Relaxed surfaces of InVTi2 (Cmcm)

Miller indices refer to the conventional cell with roughly a = 6.1 Å, b = 9.6 Å, c = 4.7 Å. A slab's termination, or an adsorbate's site, needn't be the most stable one. Unless it was free, the lattice is the bulk crystal's, which may come from another functional.

A (110) slab (4 In, 8 Ti and 4 V atoms), relaxed in r2SCAN+rVV10:
16
Lattice="4.6733 0 0 0 5.8333 0 0 0 23.1955" pbc="T T F"
In 3.505 1.911 7.201
Ti 3.505 4.839 7.366
Ti 1.168 3.244 8.171
V 1.168 0.132 8.396
Ti 3.505 0.778 9.796
V 3.505 3.858 9.753
Ti 1.168 4.979 10.745
In 1.168 2.131 10.768
In 3.505 5.328 12.427
Ti 3.505 2.479 12.45
Ti 1.168 0.847 13.399
V 1.168 3.6 13.442
V 3.505 1.493 14.8
Ti 3.505 4.214 15.024
Ti 1.168 2.62 15.83
In 1.168 5.547 15.994

A (111) slab (16 In, 32 Ti and 16 V atoms), relaxed in r2SCAN+rVV10:
64
Lattice="7.4745 0 0 3.5559 10.6879 0 0 0 27.978" pbc="T T F"
Ti 7.813 2.912 7.505
Ti 5.854 8.256 7.505
V 1.365 0.102 7.731
V 6.88 5.446 7.731
In 6.15 0.823 8.398
In 4.191 6.167 8.398
Ti 5.187 3.495 8.517
Ti 3.228 8.839 8.517
In 2.634 2.358 9.01
In 8.149 7.702 9.01
Ti 1.693 4.99 9.137
Ti 7.208 10.334 9.137
V 7.32 3.127 10.085
V 5.361 8.471 10.085
Ti 0.947 0.31 10.21
Ti 6.462 5.654 10.21
Ti 4.923 1.813 10.828
Ti 2.964 7.157 10.828
V 4.081 4.334 10.909
V 9.596 9.678 10.909
Ti 2.224 2.412 11.885
Ti 7.739 7.756 11.885
In 8.784 5.062 11.951
In 6.825 10.406 11.951
In 7.133 1.346 12.559
Ti 6.231 3.998 12.6
In 5.174 6.69 12.559
Ti 4.272 9.342 12.6
V 4.359 2.047 13.568
V 9.874 7.39 13.568
Ti 3.538 4.561 13.656
Ti 9.053 9.905 13.656
Ti 1.977 0.783 14.322
Ti 7.492 6.127 14.322
V 1.156 3.297 14.41
V 6.671 8.641 14.41
Ti 6.758 1.345 15.378
In 5.857 3.998 15.418
Ti 4.799 6.689 15.378
In 3.898 9.342 15.418
In 4.206 0.282 16.027
In 2.247 5.626 16.027
Ti 3.292 2.931 16.093
Ti 8.807 8.275 16.093
V 1.435 1.01 17.069
Ti 8.066 3.53 17.15
V 6.95 6.354 17.069
Ti 6.107 8.874 17.15
Ti 4.568 5.034 17.768
Ti 10.084 10.378 17.768
V 5.669 2.217 17.893
V 3.71 7.561 17.893
Ti 3.822 0.354 18.841
Ti 9.338 5.698 18.841
In 2.881 2.986 18.968
In 8.396 8.33 18.968
Ti 7.802 1.849 19.461
Ti 5.843 7.193 19.461
In 6.839 4.521 19.58
In 4.88 9.865 19.58
V 4.15 5.242 20.247
V 9.665 10.586 20.247
Ti 5.177 2.432 20.473
Ti 3.217 7.776 20.473

A (221) slab (20 In, 40 Ti and 20 V atoms), relaxed in r2SCAN+rVV10:
80
Lattice="11.0175 0 0 -2.6584 11.0688 0 0 0 24.2039" pbc="T T F"
In 8.13 3.384 7.223
In 6.801 8.918 7.223
Ti 2.796 3.281 7.431
Ti 1.467 8.816 7.431
Ti 8.932 0.621 7.553
In 0.686 1.375 7.563
Ti 7.603 6.155 7.553
In -0.643 6.909 7.563
V 3.47 0.315 7.731
Ti 6.079 1.4 7.678
Ti -0.109 4.105 7.712
V 2.14 5.849 7.731
Ti 4.75 6.935 7.678
Ti -1.438 9.64 7.712
V 5.352 4.267 7.776
V 4.023 9.802 7.776
Ti 9.798 2.358 9.619
Ti 8.468 7.892 9.619
In 4.227 2.372 9.713
V 9.184 4.978 9.718
Ti 3.626 5.11 9.748
In 2.898 7.907 9.713
V 7.855 10.512 9.718
Ti 2.297 10.644 9.748
V 1.411 3.376 9.815
V 0.082 8.91 9.815
Ti 2.105 0.429 9.939
Ti 6.935 3.232 9.863
Ti 0.776 5.963 9.939
Ti 5.606 8.767 9.863
In 7.635 0.448 10.026
In 6.306 5.983 10.026
In 0.265 1.487 11.909
Ti -0.349 4.222 11.943
In -1.064 7.021 11.909
Ti -1.678 9.757 11.943
Ti 5.799 1.462 12.016
Ti 4.469 6.996 12.016
V 8.406 2.462 12.095
V 5.247 4.025 12.109
V 7.077 7.996 12.095
V 3.918 9.559 12.109
Ti 7.854 5.025 12.188
Ti 6.525 10.559 12.188
Ti 2.984 2.264 12.261
In 2.37 5 12.295
Ti 1.655 7.799 12.261
In 1.041 10.534 12.295
In 7.347 0.504 14.177
In 6.017 6.038 14.177
Ti 1.859 0.523 14.265
Ti 6.718 3.254 14.341
Ti 0.53 6.058 14.265
Ti 5.389 8.789 14.341
V 1.224 3.111 14.389
V -0.105 8.645 14.389
Ti 10.027 1.377 14.456
V 4.469 1.509 14.486
In 9.425 4.114 14.491
Ti 8.697 6.911 14.456
V 3.14 7.043 14.486
In 8.096 9.649 14.491
Ti 3.855 4.129 14.585
Ti 2.526 9.663 14.585
V 8.301 2.219 16.428
V 6.972 7.754 16.428
V 0.495 0.637 16.473
Ti 2.744 2.381 16.492
Ti 7.574 5.086 16.526
V -0.834 6.172 16.473
Ti 1.415 7.916 16.492
Ti 6.245 10.621 16.526
In 1.949 5.111 16.641
In 0.62 10.646 16.641
Ti 6.05 0.331 16.651
Ti 4.721 5.866 16.651
Ti -0.161 3.205 16.773
Ti -1.49 8.74 16.773
In 5.523 3.103 16.981
In 4.193 8.637 16.981

A (010) slab (12 In, 24 Ti and 12 V atoms), relaxed in r2SCAN+rVV10:
48
Lattice="4.6733 0 0 0 12.1878 0 0 0 27.7567" pbc="T T F"
In 3.505 6.073 7.247
In 3.505 12.167 7.247
V 3.505 3.037 7.917
V 3.505 9.131 7.917
Ti 1.168 1.509 8.091
Ti 1.168 4.584 8.08
Ti 1.168 7.603 8.091
Ti 1.168 10.677 8.08
Ti 3.505 1.422 9.904
Ti 3.505 4.525 9.919
Ti 3.505 7.516 9.904
Ti 3.505 10.619 9.919
V 1.168 3.017 10.278
V 1.168 9.111 10.278
In 1.168 6.053 10.589
In 1.168 12.147 10.589
In 3.505 2.938 12.272
In 3.505 9.031 12.272
V 3.505 5.961 12.569
V 3.505 12.055 12.569
Ti 1.168 1.479 12.97
Ti 1.168 4.512 12.985
Ti 1.168 7.573 12.97
Ti 1.168 10.606 12.985
Ti 3.505 1.314 14.771
Ti 3.505 4.347 14.787
Ti 3.505 7.408 14.771
Ti 3.505 10.441 14.787
V 1.168 5.959 15.188
V 1.168 12.053 15.188
In 1.168 2.889 15.485
In 1.168 8.982 15.485
In 3.505 5.867 17.168
In 3.505 11.961 17.168
V 3.505 2.809 17.479
V 3.505 8.903 17.479
Ti 1.168 1.301 17.838
Ti 1.168 7.395 17.838
Ti 1.168 4.404 17.852
Ti 1.168 10.498 17.852
Ti 3.505 1.243 19.677
Ti 3.505 4.317 19.665
Ti 3.505 7.336 19.677
Ti 3.505 10.411 19.665
V 1.168 2.789 19.839
V 1.168 8.883 19.839
In 1.168 5.847 20.51
In 1.168 11.941 20.51

A (001) slab (12 In, 24 Ti and 12 V atoms), relaxed in r2SCAN+rVV10:
48
Lattice="5.8333 0 0 0.8124 10.2164 0 0 0 26.3832" pbc="T T F"
In 4.523 0.785 7.121
In 2.013 5.893 7.121
Ti 1.63 0.791 7.421
Ti 4.953 5.899 7.421
V 0.488 3.297 7.529
Ti 3.283 3.315 7.451
Ti 0.772 8.424 7.451
V 3.811 8.405 7.529
Ti 5.837 1.679 9.608
Ti 1.716 4.281 9.648
Ti 3.327 6.787 9.608
Ti 5.039 9.39 9.648
V 2.771 1.808 9.684
In 4.674 4.244 9.747
V 6.094 6.916 9.684
In 2.163 9.352 9.747
Ti 1.615 0.856 12.04
In 4.47 0.861 12.003
V 0.544 3.279 12.014
Ti 3.284 3.407 12.05
In 1.959 5.969 12.003
Ti 4.938 5.964 12.04
V 3.867 8.387 12.014
Ti 0.773 8.515 12.05
Ti 5.873 1.701 14.333
Ti 1.707 4.252 14.343
Ti 3.362 6.809 14.333
Ti 5.03 9.36 14.343
V 2.779 1.829 14.369
In 4.687 4.247 14.38
V 6.102 6.938 14.369
In 2.176 9.355 14.38
In 4.483 0.864 16.636
In 1.972 5.972 16.636
Ti 1.606 0.827 16.736
V 0.552 3.3 16.699
Ti 4.929 5.935 16.736
V 3.875 8.409 16.699
Ti 3.319 3.43 16.775
Ti 0.808 8.538 16.775
V 2.835 1.811 18.854
Ti 5.873 1.793 18.932
Ti 3.363 6.901 18.932
V 6.158 6.919 18.854
Ti 1.693 4.317 18.962
Ti 5.015 9.425 18.962
In 4.633 4.324 19.262
In 2.123 9.432 19.262

A (041) slab (20 In, 40 Ti and 20 V atoms), relaxed in r2SCAN+rVV10:
80
Lattice="11.0175 0 0 3.5186 11.6688 0 0 0 24.2701" pbc="T T F"
In 2.306 2.386 7.485
In 4.065 8.22 7.485
Ti 7.934 2.294 7.649
V 3.172 5.282 7.575
Ti 8.803 5.283 7.594
Ti 9.693 8.128 7.649
V 4.931 11.117 7.575
Ti 10.562 11.118 7.594
In 6.031 4.524 7.826
In 7.791 10.359 7.826
Ti 11.547 4.631 8.013
Ti 13.306 10.465 8.013
Ti 10.632 1.58 8.066
Ti 12.391 7.414 8.066
V 5.297 1.567 8.328
V 7.057 7.402 8.328
Ti 2.964 0.563 9.609
V 8.453 0.641 9.637
Ti 4.723 6.397 9.609
V 10.212 6.475 9.637
Ti 3.878 3.529 9.652
Ti 5.638 9.364 9.652
In 9.477 3.553 9.781
In 11.236 9.387 9.781
Ti 6.758 2.824 10.183
In 2.015 5.722 10.188
Ti 7.61 5.75 10.203
Ti 8.518 8.659 10.183
In 3.774 11.556 10.188
Ti 9.37 11.585 10.203
V 1.287 2.793 10.447
V 3.046 8.627 10.447
V 4.43 1.842 11.65
V 6.19 7.676 11.65
Ti 10.023 1.778 11.892
In 5.482 4.725 11.884
Ti 10.92 4.758 11.916
Ti 11.782 7.612 11.892
In 7.241 10.56 11.884
Ti 12.679 10.592 11.916
Ti 1.857 1.077 12.354
In 7.295 1.109 12.386
Ti 2.754 4.057 12.378
Ti 3.616 6.911 12.354
In 9.054 6.943 12.386
Ti 4.513 9.891 12.378
V 8.346 3.993 12.62
V 10.106 9.827 12.62
V 11.49 3.041 13.824
V 13.249 8.876 13.824
Ti 5.167 0.084 14.067
In 10.762 0.113 14.083
Ti 6.018 3.01 14.087
Ti 6.926 5.918 14.067
In 12.521 5.947 14.083
Ti 7.778 8.845 14.087
In 3.3 2.281 14.49
In 5.06 8.116 14.49
Ti 8.899 2.305 14.618
V 4.324 5.193 14.634
Ti 10.658 8.14 14.618
V 6.083 11.028 14.634
Ti 9.813 5.272 14.661
Ti 11.572 11.106 14.661
V 7.48 4.267 15.942
V 9.239 10.101 15.942
Ti 2.145 4.254 16.204
Ti 3.904 10.089 16.204
Ti 1.23 1.203 16.257
Ti 2.989 7.038 16.257
In 6.745 1.31 16.444
In 8.505 7.145 16.444
Ti 4.843 3.54 16.621
Ti 6.602 9.375 16.621
Ti 3.974 0.551 16.676
V 9.605 0.552 16.695
Ti 5.734 6.385 16.676
V 11.364 6.387 16.695
In 10.471 3.449 16.786
In 12.23 9.283 16.786

A (131) slab (20 In, 40 Ti and 20 V atoms), relaxed in r2SCAN+rVV10:
80
Lattice="10.2487 0 0 -0.4624 11.0078 0 0 0 25.9226" pbc="T T F"
In 4.258 1.699 7.287
In 9.151 7.203 7.287
Ti 9.374 1.634 7.445
Ti 4.019 7.138 7.445
Ti 3.328 4.388 7.675
Ti 8.221 9.892 7.675
V 8.14 4.479 7.857
V 2.785 9.983 7.857
V 6.948 1.105 8.526
In 0.723 3.806 8.492
V 1.592 6.609 8.526
In 5.616 9.31 8.492
Ti 1.688 1.076 8.581
Ti 6.581 6.58 8.581
Ti 5.781 3.707 8.696
Ti 0.425 9.211 8.696
Ti 4.372 0.289 9.808
Ti 9.265 5.793 9.808
Ti 8.592 2.909 9.894
Ti 3.237 8.413 9.894
In 9.533 0.239 9.953
In 4.177 5.743 9.953
V 3.318 2.851 10.128
V 8.211 8.355 10.128
V 6.949 5.103 10.852
V 1.593 10.607 10.852
Ti 1.659 5.013 10.96
Ti 6.552 10.517 10.96
In 6.121 2.226 11.121
In 0.766 7.73 11.121
Ti 0.997 2.168 11.171
Ti 5.89 7.672 11.171
Ti 4.382 4.224 12.319
In 9.493 4.181 12.315
In 4.137 9.685 12.315
Ti 9.275 9.728 12.319
Ti 3.682 1.368 12.438
Ti 8.575 6.872 12.438
V 8.671 1.288 12.602
V 3.315 6.792 12.602
V 2.041 3.577 13.321
V 6.934 9.08 13.321
Ti 7.029 3.496 13.485
Ti 1.673 9 13.485
Ti 6.329 0.64 13.603
In 1.218 0.683 13.607
Ti 0.974 6.144 13.603
In 6.111 6.187 13.607
In 4.59 2.638 14.802
Ti 9.715 2.696 14.752
In 9.483 8.142 14.802
Ti 4.359 8.2 14.752
Ti 3.696 5.355 14.963
Ti 8.589 10.859 14.963
V 8.655 5.265 15.071
V 3.3 10.769 15.071
V 7.393 2.013 15.794
V 2.038 7.517 15.794
Ti 2.119 1.955 16.029
In 1.178 4.625 15.97
Ti 7.012 7.459 16.029
In 6.071 10.129 15.97
Ti 6.339 4.575 16.115
Ti 0.983 10.079 16.115
Ti 4.93 1.157 17.227
Ti 9.823 6.661 17.227
Ti 9.023 3.788 17.342
Ti 3.668 9.292 17.342
In 9.988 1.058 17.431
V 3.763 3.76 17.397
In 4.633 6.562 17.431
V 8.657 9.264 17.397
V 2.571 0.385 18.066
V 7.464 5.889 18.066
Ti 7.383 0.476 18.248
Ti 2.028 5.98 18.248
Ti 1.337 3.23 18.477
Ti 6.23 8.734 18.477
In 6.453 3.165 18.635
In 1.097 8.669 18.635

A (011) slab (20 In, 40 Ti and 20 V atoms), relaxed in r2SCAN+rVV10:
80
Lattice="12.5679 0 0 -6.3987 10.5111 0 0 0 24.5461" pbc="T T F"
In 3.675 4.943 7.47
In -5.808 10.199 7.47
V 2.015 2.409 7.734
V 5.099 7.664 7.734
Ti 7.485 1.067 7.841
Ti -1.998 6.322 7.841
Ti 9.116 3.527 7.872
Ti -0.368 8.782 7.872
Ti -0.716 2.097 8.334
Ti 2.369 7.353 8.334
In 4.602 0.907 8.426
Ti 0.885 4.672 8.377
In 7.686 6.163 8.426
Ti 3.97 9.927 8.377
V 6.287 3.486 8.693
V -3.197 8.741 8.693
Ti 3.534 3.261 9.737
In -1.538 4.314 9.748
Ti 6.619 8.516 9.737
In 1.547 9.57 9.748
Ti 1.994 0.738 9.752
V 9.268 1.722 9.753
Ti 5.078 5.994 9.752
V -0.216 6.978 9.753
Ti 6.622 1.465 10.485
Ti 8.22 4.062 10.484
Ti -2.861 6.721 10.485
Ti -1.263 9.317 10.484
V 0.91 2.996 10.642
V 3.995 8.252 10.642
In 11.755 0.446 10.722
In 2.272 5.702 10.722
In 5.611 3.816 11.639
In -3.872 9.072 11.639
V 3.899 1.241 11.721
V 6.984 6.497 11.721
Ti 9.174 0.216 12.007
Ti 10.703 2.741 11.987
Ti -0.309 5.471 12.007
Ti 1.219 7.997 11.987
Ti 2.801 3.51 12.539
Ti 5.886 8.766 12.539
Ti 1.273 0.985 12.559
Ti 4.357 6.24 12.559
V 8.076 2.484 12.826
V -1.408 7.74 12.826
In -3.119 5.165 12.907
In -0.035 10.42 12.907
In 0.22 3.279 13.824
In 3.305 8.535 13.824
V 11.065 0.73 13.904
V 1.581 5.985 13.904
Ti 5.353 2.26 14.061
Ti 6.84 4.919 14.062
Ti -4.13 7.516 14.061
Ti -2.644 10.175 14.062
Ti 8.441 0.465 14.809
V 2.707 2.003 14.794
Ti 9.981 2.988 14.794
In 4.03 4.667 14.799
Ti -1.042 5.721 14.809
V 5.792 7.259 14.794
Ti 0.498 8.243 14.794
In -5.454 9.922 14.799
V 5.689 0.24 15.853
V 8.773 5.496 15.853
In 7.374 2.819 16.12
In -2.11 8.074 16.12
Ti 0.123 1.628 16.212
Ti 1.607 4.309 16.169
Ti 3.207 6.884 16.212
Ti 4.691 9.565 16.169
Ti 2.859 0.199 16.674
Ti 4.49 2.659 16.705
Ti 5.944 5.454 16.674
Ti 7.574 7.914 16.705
V 9.96 1.317 16.812
V 0.477 6.572 16.812
In -1.184 4.038 17.076
In 1.901 9.293 17.076

A (221) slab (20 In, 40 Ti and 20 V atoms), relaxed in r2SCAN+rVV10:
80
Lattice="11.0175 0 0 -2.6584 11.0688 0 0 0 26.3865" pbc="T T F"
Ti 6.438 4.136 7.532
Ti 5.109 9.67 7.532
V 7.144 1.217 7.742
In 4.412 2.198 7.659
V 5.815 6.752 7.742
In 3.083 7.732 7.659
Ti 3.749 4.973 7.856
Ti 2.42 10.508 7.856
In 8.237 3.3 9.519
In 6.908 8.834 9.519
Ti 8.884 0.48 9.691
Ti 2.714 3.205 9.67
Ti 7.555 6.014 9.691
Ti 1.385 8.739 9.67
V 5.337 4.326 9.847
V 4.008 9.861 9.847
V 3.474 0.298 9.877
In 0.603 1.34 9.853
Ti -0.057 4.117 9.871
V 2.144 5.833 9.877
In -0.726 6.874 9.853
Ti -1.386 9.652 9.871
Ti 6.063 1.414 9.955
Ti 4.733 6.948 9.955
Ti 9.785 2.348 11.868
In 4.233 2.405 11.926
Ti 3.645 5.132 11.947
In 2.904 7.94 11.926
Ti 8.456 7.882 11.868
Ti 2.315 10.666 11.947
V 9.22 4.921 11.977
V 7.891 10.455 11.977
V 1.355 3.418 12.063
V 0.026 8.952 12.063
Ti 2.088 0.453 12.167
Ti 6.969 3.224 12.159
Ti 0.759 5.988 12.167
Ti 5.64 8.758 12.159
In 7.677 0.422 12.251
In 6.347 5.956 12.251
In 0.252 1.483 14.136
In -1.077 7.017 14.136
Ti 5.841 1.451 14.219
Ti -0.369 4.215 14.228
Ti 4.512 6.985 14.219
Ti -1.698 9.749 14.228
V 5.244 4.021 14.323
V 3.915 9.555 14.323
Ti 2.955 2.307 14.439
V 8.397 2.518 14.409
Ti 1.626 7.841 14.439
V 7.068 8.052 14.409
In 2.367 5.033 14.46
Ti 7.832 5.091 14.519
In 1.038 10.568 14.46
Ti 6.503 10.625 14.519
Ti 1.867 0.491 16.432
Ti 0.537 6.025 16.432
In 7.326 0.565 16.534
V 4.455 1.606 16.51
V 1.263 3.112 16.54
Ti 6.657 3.322 16.516
In 5.997 6.099 16.534
V 3.126 7.141 16.51
V -0.066 8.647 16.54
Ti 5.327 8.856 16.516
Ti 10.062 1.424 16.695
Ti 3.886 4.234 16.716
Ti 8.733 6.959 16.695
Ti 2.557 9.768 16.716
In 9.381 4.139 16.867
In 8.051 9.674 16.867
Ti 2.851 2.465 18.53
Ti 1.522 8 18.53
V 0.785 0.687 18.644
V -0.545 6.222 18.644
In 2.188 5.241 18.728
In 0.859 10.775 18.728
Ti 0.162 3.303 18.854
Ti -1.167 8.838 18.854

A (150) slab (12 In, 24 Ti and 12 V atoms), relaxed in r2SCAN+rVV10:
48
Lattice="4.6733 0 0 0 16.1277 0 0 0 26.4733" pbc="T T F"
Ti 1.168 1.733 7.498
V 3.505 3.243 7.828
In 3.505 6.283 7.949
Ti 1.168 4.624 8.306
In 1.168 15.439 9.016
Ti 3.505 0.993 9.12
Ti 1.168 7.521 9.162
V 3.505 9.032 9.444
In 3.505 12.106 9.666
V 1.168 2.482 9.913
Ti 1.168 10.449 10.044
Ti 3.505 3.991 10.124
Ti 3.505 6.895 10.869
Ti 1.168 13.316 10.968
In 1.168 5.31 11.116
V 3.505 14.854 11.078
V 1.168 8.293 11.688
Ti 1.168 0.124 11.773
In 3.505 1.772 11.83
Ti 3.505 9.842 11.796
Ti 3.505 12.702 12.612
Ti 1.168 3.111 12.897
In 1.168 11.087 12.885
V 3.505 4.619 13.003
V 1.168 14.095 13.47
In 3.505 7.628 13.588
Ti 3.505 15.604 13.575
Ti 1.168 6.013 13.86
In 1.168 0.815 14.643
Ti 3.505 2.464 14.699
Ti 1.168 8.873 14.676
V 3.505 10.422 14.784
V 1.168 3.861 15.394
In 3.505 13.405 15.356
Ti 3.505 5.399 15.504
Ti 1.168 11.819 15.603
Ti 1.168 14.724 16.349
Ti 3.505 8.266 16.428
V 3.505 0.105 16.558
In 1.168 6.608 16.806
V 1.168 9.683 17.028
Ti 3.505 11.194 17.31
Ti 1.168 1.594 17.352
In 3.505 3.276 17.456
Ti 3.505 14.091 18.166
In 1.168 12.431 18.523
V 1.168 15.47 18.644
Ti 3.505 0.854 18.974

A (130) slab (8 In, 16 Ti and 8 V atoms), relaxed in r2SCAN+rVV10:
32
Lattice="4.6733 0 0 0 10.2487 0 0 0 26.5792" pbc="T T F"
Ti 1.168 3.586 7.561
V 3.505 2.085 8.183
In 1.168 6.16 8.782
In 3.505 9.385 8.816
Ti 1.168 0.893 8.895
Ti 3.505 4.505 9.017
V 1.168 3.262 10.132
Ti 1.168 8.543 10.319
Ti 3.505 1.667 10.563
V 3.505 6.93 10.636
Ti 1.168 5.871 11.701
In 1.168 0.736 11.84
In 3.505 4.151 11.859
Ti 3.505 9.256 11.894
V 1.168 8.2 12.99
Ti 1.168 3.202 13.193
Ti 3.505 6.584 13.385
V 3.505 1.586 13.588
Ti 1.168 0.531 14.684
In 1.168 5.636 14.718
In 3.505 9.05 14.738
Ti 3.505 3.916 14.876
V 1.168 2.857 15.941
Ti 1.168 8.119 16.016
Ti 3.505 1.244 16.258
V 3.505 6.525 16.446
Ti 1.168 5.282 17.561
Ti 3.505 8.894 17.683
In 1.168 0.402 17.762
In 3.505 3.627 17.796
V 1.168 7.702 18.395
Ti 3.505 6.201 19.017

A (112) slab (12 In, 24 Ti and 12 V atoms, net moment 1.9 μB), relaxed in r2SCAN+rVV10:
48
Lattice="5.8333 0 0 0.8124 11.2346 0 0 0 26.7335" pbc="T T F"
In 2.131 6.019 7.257
Ti 5.101 5.976 7.474
Ti 0.186 1.046 7.903
V 2.795 1.197 7.994
Ti 0.83 8.205 8.442
In 4.666 3.398 8.61
V 3.894 8.078 8.56
Ti 1.683 3.48 8.741
In 5.293 10.521 9.429
Ti 2.419 10.517 9.529
Ti 3.36 5.715 9.801
V 6.102 5.826 9.819
V 0.581 1.554 10.437
Ti 3.317 1.679 10.489
Ti 5.075 8.037 10.921
In 2.192 7.995 10.955
Ti 4.933 3.968 11.544
In 1.947 3.984 11.571
Ti 0.842 10.335 11.975
V 3.619 10.443 12.012
V 3.887 6.149 12.633
Ti 0.794 6.29 12.709
Ti 1.699 1.433 12.963
In 4.689 1.449 12.965
Ti 2.436 8.615 13.771
In 5.279 8.599 13.769
Ti 3.342 3.758 14.024
V 6.081 3.899 14.1
V 1.329 10.84 14.721
Ti 4.105 10.947 14.758
In 2.188 6.064 15.162
Ti 5.036 6.08 15.189
Ti 4.894 2.011 15.813
In 1.943 2.053 15.778
Ti 0.818 8.369 16.244
V 3.555 8.494 16.296
V 3.867 4.222 16.914
Ti 0.776 4.333 16.932
Ti 2.529 10.766 17.204
In 5.487 10.762 17.305
Ti 2.452 6.568 17.993
In 5.303 6.65 18.123
V 0.242 1.97 18.173
Ti 3.305 1.843 18.291
V 1.341 8.851 18.74
Ti 3.95 9.002 18.831
Ti 4.868 4.072 19.259
In 2.004 4.029 19.477
